Relaxed structures: In0.0625Ga0.9375As/In0.1875Al0.8125P on GaAs(001)

Each layer is strained to the substrate's lattice, and an alloy is one quasirandom cell.

A superlattice of the two layers (Al20As24Ga22In6P24), relaxed in r2SCAN:
96
Lattice="7.9917 0 0 0 7.9917 0 0 0 33.3665" pbc="T T T"
In 0 0 0.678
Ga 3.996 0 0.695
Ga 0 3.996 0.689
Ga 3.996 3.996 0.73
As 1.989 3.996 2.136
As 6.003 3.996 2.136
As 2.085 0 2.2
As 5.907 0 2.2
Ga 2.009 2.011 3.577
Ga 5.982 2.011 3.577
Ga 2.009 5.981 3.577
Ga 5.983 5.981 3.577
As 0 1.996 4.983
As 3.996 2.009 5
As 0 5.996 4.983
As 3.996 5.982 5
Ga 0 0 6.407
Ga 3.996 0 6.408
Ga 0 3.996 6.405
Ga 3.996 3.996 6.405
As 1.997 0 7.828
As 5.995 0 7.828
As 2.011 3.996 7.81
As 5.981 3.996 7.81
Ga 2.012 2.009 9.233
Ga 5.98 2.009 9.233
Ga 2.012 5.983 9.233
Ga 5.98 5.983 9.233
As 0 2.082 10.607
As 0 5.91 10.607
As 3.996 1.987 10.678
As 3.996 6.005 10.678
In 0 0 12.131
Ga 3.996 0 12.129
Ga 0 3.996 12.105
Ga 3.996 3.996 12.079
As 2.016 3.996 13.513
As 5.976 3.996 13.513
As 2.09 0 13.644
As 5.902 0 13.644
Ga 2.033 2.037 14.989
Ga 5.958 2.037 14.989
Ga 2.033 5.955 14.989
Ga 5.958 5.955 14.989
As 0 2.101 16.349
As 0 5.891 16.349
As 3.996 2.02 16.453
As 3.996 5.971 16.453
Al 3.996 0 17.847
In 0 0 17.865
Al 0 3.996 17.881
Al 3.996 3.996 17.881
P 2.013 3.996 19.208
P 5.979 3.996 19.208
P 2.115 0 19.274
P 5.877 0 19.274
Al 2.048 2.009 20.552
Al 5.944 2.009 20.552
Al 2.048 5.983 20.552
Al 5.944 5.983 20.552
P 0 1.996 21.75
P 0 5.996 21.75
P 3.996 2.008 21.955
P 3.996 5.984 21.955
In 0 0 23.287
Al 3.996 0 23.294
In 0 3.996 23.287
Al 3.996 3.996 23.288
P 2.096 0 24.725
P 5.896 0 24.725
P 2.109 3.996 24.708
P 5.883 3.996 24.708
Al 2.046 2.008 26.021
Al 5.946 2.008 26.021
Al 2.046 5.984 26.021
Al 5.946 5.984 26.021
P 0 2.09 27.254
P 0 5.901 27.254
P 3.996 1.986 27.403
P 3.996 6.005 27.403
In 0 0 28.7
Al 3.996 0 28.744
Al 0 3.996 28.674
Al 3.996 3.996 28.693
P 2.008 3.996 30.007
P 5.984 3.996 30.007
P 2.088 0 30.147
P 5.904 0 30.147
Al 2.026 2.038 31.385
Al 5.966 2.038 31.385
Al 2.026 5.953 31.385
Al 5.966 5.953 31.385
P 0 2.101 32.632
P 0 5.891 32.632
P 3.996 2.021 32.747
P 3.996 5.97 32.747
